Relaxed structures from a DFT study of the Ir adatom on fcc Ir(100)

They can include metastable forms and reference structures, such as a clean host or a free molecule. Learned potentials proposed many of the starting structures, and made any amorphous part.

A slab (Ir176), relaxed in r2SCAN with the first 100 atoms held:
176
Lattice="13.5941 0 0 0 13.5941 0 0 0 27" pbc="T T F"
Ir 0 0 6.5
Ir 2.719 0 6.5
Ir 5.438 0 6.5
Ir 8.156 0 6.5
Ir 10.875 0 6.5
Ir 0 2.719 6.5
Ir 2.719 2.719 6.5
Ir 5.438 2.719 6.5
Ir 8.156 2.719 6.5
Ir 10.875 2.719 6.5
Ir 0 5.438 6.5
Ir 2.719 5.438 6.5
Ir 5.438 5.438 6.5
Ir 8.156 5.438 6.5
Ir 10.875 5.438 6.5
Ir 0 8.156 6.5
Ir 2.719 8.156 6.5
Ir 5.438 8.156 6.5
Ir 8.156 8.156 6.5
Ir 10.875 8.156 6.5
Ir 0 10.875 6.5
Ir 2.719 10.875 6.5
Ir 5.438 10.875 6.5
Ir 8.156 10.875 6.5
Ir 10.875 10.875 6.5
Ir 1.359 1.359 8.422
Ir 4.078 1.359 8.422
Ir 6.797 1.359 8.422
Ir 9.516 1.359 8.422
Ir 12.235 1.359 8.422
Ir 1.359 4.078 8.422
Ir 4.078 4.078 8.422
Ir 6.797 4.078 8.422
Ir 9.516 4.078 8.422
Ir 12.235 4.078 8.422
Ir 1.359 6.797 8.422
Ir 4.078 6.797 8.422
Ir 6.797 6.797 8.422
Ir 9.516 6.797 8.422
Ir 12.235 6.797 8.422
Ir 1.359 9.516 8.422
Ir 4.078 9.516 8.422
Ir 6.797 9.516 8.422
Ir 9.516 9.516 8.422
Ir 12.235 9.516 8.422
Ir 1.359 12.235 8.422
Ir 4.078 12.235 8.422
Ir 6.797 12.235 8.422
Ir 9.516 12.235 8.422
Ir 12.235 12.235 8.422
Ir 0 0 10.345
Ir 2.719 0 10.345
Ir 5.438 0 10.345
Ir 8.156 0 10.345
Ir 10.875 0 10.345
Ir 0 2.719 10.345
Ir 2.719 2.719 10.345
Ir 5.438 2.719 10.345
Ir 8.156 2.719 10.345
Ir 10.875 2.719 10.345
Ir 0 5.438 10.345
Ir 2.719 5.438 10.345
Ir 5.438 5.438 10.345
Ir 8.156 5.438 10.345
Ir 10.875 5.438 10.345
Ir 0 8.156 10.345
Ir 2.719 8.156 10.345
Ir 5.438 8.156 10.345
Ir 8.156 8.156 10.345
Ir 10.875 8.156 10.345
Ir 0 10.875 10.345
Ir 2.719 10.875 10.345
Ir 5.438 10.875 10.345
Ir 8.156 10.875 10.345
Ir 10.875 10.875 10.345
Ir 1.359 1.359 12.268
Ir 4.078 1.359 12.268
Ir 6.797 1.359 12.268
Ir 9.516 1.359 12.268
Ir 12.235 1.359 12.268
Ir 1.359 4.078 12.268
Ir 4.078 4.078 12.268
Ir 6.797 4.078 12.268
Ir 9.516 4.078 12.268
Ir 12.235 4.078 12.268
Ir 1.359 6.797 12.268
Ir 4.078 6.797 12.268
Ir 6.797 6.797 12.268
Ir 9.516 6.797 12.268
Ir 12.235 6.797 12.268
Ir 1.359 9.516 12.268
Ir 4.078 9.516 12.268
Ir 6.797 9.516 12.268
Ir 9.516 9.516 12.268
Ir 12.235 9.516 12.268
Ir 1.359 12.235 12.268
Ir 4.078 12.235 12.268
Ir 6.797 12.235 12.268
Ir 9.516 12.235 12.268
Ir 12.235 12.235 12.268
Ir 0 0 14.214
Ir 2.715 0 14.195
Ir 5.434 0.002 14.188
Ir 10.879 -0.001 14.195
Ir 0.001 2.715 14.195
Ir 2.722 2.722 14.181
Ir 5.447 2.727 14.173
Ir 8.154 2.719 14.183
Ir 10.875 2.72 14.185
Ir 0.002 5.434 14.188
Ir 2.727 5.447 14.173
Ir 5.439 5.439 14.187
Ir 8.154 5.44 14.184
Ir 10.875 5.44 14.183
Ir 10.867 8.147 14.173
Ir 2.719 8.154 14.183
Ir 5.44 8.154 14.184
Ir 8.155 8.155 14.187
Ir 13.592 8.16 14.188
Ir 0 10.879 14.195
Ir 2.72 10.875 14.185
Ir 5.44 10.875 14.183
Ir 8.147 10.867 14.173
Ir 10.872 10.872 14.181
Ir 8.16 13.592 14.188
Ir 1.357 1.357 16.127
Ir 4.074 1.356 16.125
Ir 6.791 1.358 16.125
Ir 9.507 1.361 16.12
Ir 12.233 1.361 16.095
Ir 1.356 4.074 16.125
Ir 4.071 4.071 16.12
Ir 6.794 4.076 16.121
Ir 9.516 4.078 16.116
Ir 12.233 4.087 16.12
Ir 1.358 6.791 16.125
Ir 4.076 6.794 16.121
Ir 6.797 6.797 16.126
Ir 9.518 6.8 16.121
Ir 12.236 6.803 16.125
Ir 1.361 9.508 16.12
Ir 4.078 9.516 16.116
Ir 6.8 9.518 16.121
Ir 9.523 9.523 16.12
Ir 12.238 9.52 16.125
Ir 1.361 12.233 16.095
Ir 4.087 12.234 16.12
Ir 6.803 12.236 16.125
Ir 9.52 12.238 16.125
Ir 12.237 12.237 16.127
Ir 5.424 0 17.929
Ir 8.17 0 17.929
Ir 2.713 2.713 17.933
Ir 5.434 2.72 17.933
Ir 8.155 2.719 17.931
Ir 0 5.424 17.929
Ir 2.72 5.434 17.933
Ir 5.434 5.434 17.932
Ir 8.158 5.436 17.932
Ir 10.875 5.439 17.931
Ir 0 8.17 17.929
Ir 2.719 8.155 17.931
Ir 5.436 8.158 17.932
Ir 8.161 8.161 17.932
Ir 10.874 8.16 17.933
Ir 5.439 10.875 17.931
Ir 8.16 10.874 17.933
Ir 10.881 10.881 17.933
Ir 10.906 0.008 17.973
Ir 10.861 2.733 17.955
Ir 13.586 2.688 17.973
Ir 0.008 10.906 17.974
Ir 2.733 10.861 17.955
Ir 2.688 13.586 17.974
Ir 12.757 0.837 19.276
Ir 0.839 12.755 19.279
